Relaxed surfaces of NaLiTe (Pnma)

Miller indices refer to the conventional cell with roughly a = 7.7 Å, b = 4.6 Å, c = 8.4 Å. A slab's termination, or an adsorbate's site, needn't be the most stable one. Unless it was free, the lattice is the bulk crystal's, which may come from another functional.

A (100) slab (8 Li, 8 Na and 8 Te atoms), relaxed in r2SCAN+rVV10:
24
Lattice="4.5851 0 0 0 8.3104 0 0 0 29.9003" pbc="T T F"
Na 1.146 2.588 7.772
Li 1.146 7.626 8.626
Te 3.439 0.909 8.917
Te 1.146 5.05 9.449
Li 3.439 3.632 10.059
Na 3.439 6.753 10.985
Na 1.146 1.595 11.29
Li 1.146 4.753 12.24
Te 3.439 3.254 12.885
Te 1.146 7.437 13.204
Li 3.439 0.594 13.865
Na 3.439 5.71 14.824
Na 1.146 2.601 15.077
Li 1.146 7.717 16.035
Te 3.439 0.873 16.697
Te 1.146 5.057 17.015
Li 3.439 3.557 17.66
Na 3.439 6.715 18.611
Na 1.146 1.558 18.916
Li 1.146 4.678 19.841
Te 3.439 3.261 20.451
Te 1.146 7.401 20.984
Li 3.439 0.685 21.275
Na 3.439 5.723 22.128

A (101) slab (8 Li, 8 Na and 8 Te atoms), relaxed in r2SCAN+rVV10:
24
Lattice="4.5851 0 0 0 11.298 0 0 0 24.206" pbc="T T F"
Na 3.439 2.152 7.28
Te 1.146 11.291 7.495
Na 1.146 8.352 7.833
Li 3.439 5.648 8.37
Te 1.146 4.298 8.497
Li 3.439 10.708 8.851
Li 1.146 1.637 9.675
Te 3.439 7.925 9.917
Li 1.146 6.354 10.464
Na 3.439 4.052 11.016
Na 1.146 10.011 11.091
Te 3.439 0.988 11.239
Te 1.146 5.125 12.967
Na 3.439 7.4 13.115
Na 1.146 2.061 13.19
Li 3.439 11.057 13.742
Te 1.146 9.486 14.289
Li 3.439 4.476 14.531
Li 1.146 6.702 15.355
Te 3.439 1.815 15.709
Li 1.146 0.464 15.836
Na 3.439 9.059 16.373
Te 3.439 6.119 16.711
Na 1.146 3.96 16.926

A (011) slab (12 Li, 12 Na and 12 Te atoms), relaxed in r2SCAN+rVV10:
36
Lattice="7.6539 0 0 0 9.4913 0 0 0 26.3431" pbc="T T F"
Na 4.18 0.209 7.74
Na 7.301 4.955 7.74
Te 5.95 2.418 8.627
Te 5.531 7.163 8.627
Li 0.972 2.095 8.742
Li 2.855 6.841 8.742
Te 2.012 4.467 9.701
Te 1.815 9.212 9.701
Li 4.82 4.72 9.79
Li 6.661 9.466 9.79
Na 3.766 1.895 10.942
Na 0.061 6.641 10.942
Na 7.46 2.862 11.494
Na 4.021 7.608 11.494
Li 2.707 4.715 12.428
Li 1.12 9.46 12.428
Te 5.969 0.231 12.619
Te 5.512 4.977 12.619
Te 2.142 2.3 13.724
Te 1.685 7.045 13.724
Li 4.947 2.562 13.915
Li 6.534 7.307 13.915
Na 0.194 4.414 14.849
Na 3.633 9.16 14.849
Na 7.593 0.636 15.401
Na 3.888 5.381 15.401
Li 2.834 2.556 16.553
Te 5.642 2.81 16.642
Li 0.993 7.302 16.553
Te 5.839 7.555 16.642
Li 4.799 0.435 17.601
Li 6.682 5.181 17.601
Te 2.123 0.113 17.716
Te 1.704 4.859 17.716
Na 0.353 2.321 18.603
Na 3.474 7.067 18.603

A (001) slab (8 Li, 8 Na and 8 Te atoms), relaxed in r2SCAN+rVV10:
24
Lattice="4.5851 0 0 0 7.6539 0 0 0 30.3629" pbc="T T F"
Na 1.146 3.639 7.65
Te 3.439 1.792 8.17
Li 3.439 6.819 8.562
Li 1.146 1.091 9.534
Te 1.146 5.901 9.796
Na 3.439 3.695 10.582
Na 3.439 7.608 11.603
Te 1.146 2.09 12.285
Li 1.146 4.918 12.504
Li 3.439 2.72 13.737
Te 3.439 5.556 13.96
Na 1.146 0.095 14.689
Na 1.146 3.922 15.674
Te 3.439 1.729 16.403
Li 3.439 6.547 16.626
Li 1.146 1.091 17.859
Te 1.146 5.917 18.078
Na 3.439 3.781 18.76
Na 3.439 7.522 19.78
Te 1.146 2.074 20.567
Li 1.146 4.918 20.829
Li 3.439 2.992 21.8
Te 3.439 5.619 22.193
Na 1.146 7.466 22.712

A (210) slab (16 Li, 16 Na and 16 Te atoms), relaxed in r2SCAN+rVV10:
48
Lattice="8.3104 0 0 0 11.9447 0 0 0 25.3887" pbc="T T F"
Te 5.149 0.454 7.47
Te 7.316 6.426 7.47
Na 6.793 3.253 7.601
Na 5.673 9.225 7.601
Li 7.587 0.03 8.378
Li 4.879 6.002 8.378
Li 3.6 2.309 8.552
Li 0.555 8.281 8.552
Na 1.398 5.191 8.982
Na 2.758 11.164 8.982
Te 0.955 2.02 9.145
Te 3.2 7.992 9.145
Te 4.96 3.993 10.302
Te 7.505 9.965 10.302
Na 5.665 0.801 10.608
Na 6.801 6.773 10.608
Li 7.706 3.341 11.073
Li 4.759 9.313 11.073
Li 0.634 0.2 11.311
Li 3.522 6.172 11.311
Na 2.592 2.721 11.91
Na 1.563 8.693 11.91
Te 0.886 5.496 12.148
Te 3.269 11.468 12.148
Te 7.424 1.544 13.241
Te 5.042 7.517 13.241
Na 5.719 4.32 13.479
Na 6.747 10.292 13.479
Li 4.789 0.868 14.078
Li 7.677 6.841 14.078
Li 0.604 3.699 14.316
Li 3.551 9.672 14.316
Na 1.509 0.267 14.781
Na 2.646 6.24 14.781
Te 3.35 3.048 15.086
Te 0.805 9.02 15.086
Te 7.355 5.02 16.244
Te 5.111 10.993 16.244
Na 6.913 1.849 16.406
Na 5.553 7.821 16.406
Li 4.71 4.731 16.837
Li 7.755 10.703 16.837
Li 3.431 1.038 17.011
Li 0.724 7.01 17.011
Na 1.518 3.787 17.788
Na 2.637 9.76 17.788
Te 0.994 0.614 17.919
Te 3.161 6.586 17.919

A (013) slab (20 Li, 20 Na and 20 Te atoms), relaxed in r2SCAN+rVV10:
60
Lattice="7.6539 0 0 0 16.0708 0 0 0 25.2266" pbc="T T F"
Te 2.192 0.153 7.643
Na 7.645 5.5 7.63
Te 1.635 8.189 7.643
Na 3.836 13.536 7.63
Li 2.787 2.794 7.934
Li 1.04 10.83 7.934
Li 4.806 0.729 8.088
Te 5.458 3.352 8.064
Li 6.675 8.764 8.088
Te 6.023 11.387 8.064
Na 3.775 6.008 8.447
Na 0.052 14.044 8.447
Na 0.14 1.558 9.576
Na 3.687 9.593 9.576
Te 1.65 4.37 10.077
Li 1.04 7.181 10.129
Te 2.176 12.405 10.077
Li 2.787 15.217 10.129
Li 6.46 4.548 10.37
Te 5.859 7.338 10.361
Li 5.021 12.584 10.37
Te 5.622 15.374 10.361
Na 3.97 2.176 10.773
Na 7.511 10.212 10.773
Na 3.652 5.695 12.167
Na 0.175 13.731 12.167
Te 1.761 0.49 12.377
Te 2.066 8.526 12.377
Li 1.03 3.199 12.559
Li 2.797 11.234 12.559
Li 6.624 0.726 12.667
Li 4.857 8.761 12.667
Te 5.893 3.434 12.85
Te 5.588 11.469 12.85
Na 7.479 6.265 13.06
Na 4.002 14.3 13.06
Na 3.684 1.748 14.453
Na 0.143 9.784 14.453
Te 2.032 4.621 14.866
Li 2.633 7.412 14.857
Te 1.795 12.657 14.866
Li 1.194 15.447 14.857
Li 4.867 4.778 15.098
Te 5.477 7.59 15.149
Li 6.614 12.814 15.098
Te 6.003 15.625 15.149
Na 7.514 2.366 15.65
Na 3.967 10.402 15.65
Na 7.602 5.951 16.78
Na 3.879 13.987 16.78
Li 2.848 3.196 17.139
Li 0.979 11.231 17.139
Te 2.196 0.573 17.162
Te 1.631 8.608 17.162
Li 4.867 1.13 17.293
Li 6.614 9.165 17.293
Te 5.462 3.771 17.583
Na 3.818 6.459 17.597
Te 6.019 11.806 17.583
Na 0.009 14.495 17.597

A (100) slab (12 Li, 12 Na and 12 Te atoms), relaxed in r2SCAN+rVV10 with the first 14 atoms held:
36
Lattice="4.5851 0 0 0 8.3104 0 0 0 37.5542" pbc="T T F"
Na 3.439 5.694 14.836
Na 1.146 2.617 15.064
Li 1.146 7.72 16.047
Te 3.439 0.896 16.678
Te 1.146 5.052 17.05
Li 3.439 3.565 17.68
Na 3.439 6.772 18.663
Na 1.146 1.539 18.891
Li 1.146 4.746 19.874
Te 3.439 3.259 20.505
Te 1.146 7.414 20.877
Li 3.439 0.59 21.507
Na 3.439 5.694 22.49
Na 1.146 2.617 22.718
Na 1.146 2.582 7.78
Li 1.146 7.622 8.623
Te 3.439 0.905 8.926
Te 1.146 5.05 9.448
Li 3.439 3.634 10.055
Na 3.439 6.751 10.986
Na 1.146 1.588 11.287
Li 1.146 4.756 12.231
Te 3.439 3.255 12.879
Te 1.146 7.425 13.216
Li 3.439 0.589 13.864
Li 1.146 7.722 23.69
Te 3.439 0.885 24.338
Te 1.146 5.056 24.675
Li 3.439 3.555 25.323
Na 3.439 6.722 26.268
Na 1.146 1.56 26.568
Li 1.146 4.676 27.5
Te 3.439 3.261 28.106
Te 1.146 7.405 28.629
Li 3.439 0.688 28.932
Na 3.439 5.729 29.774
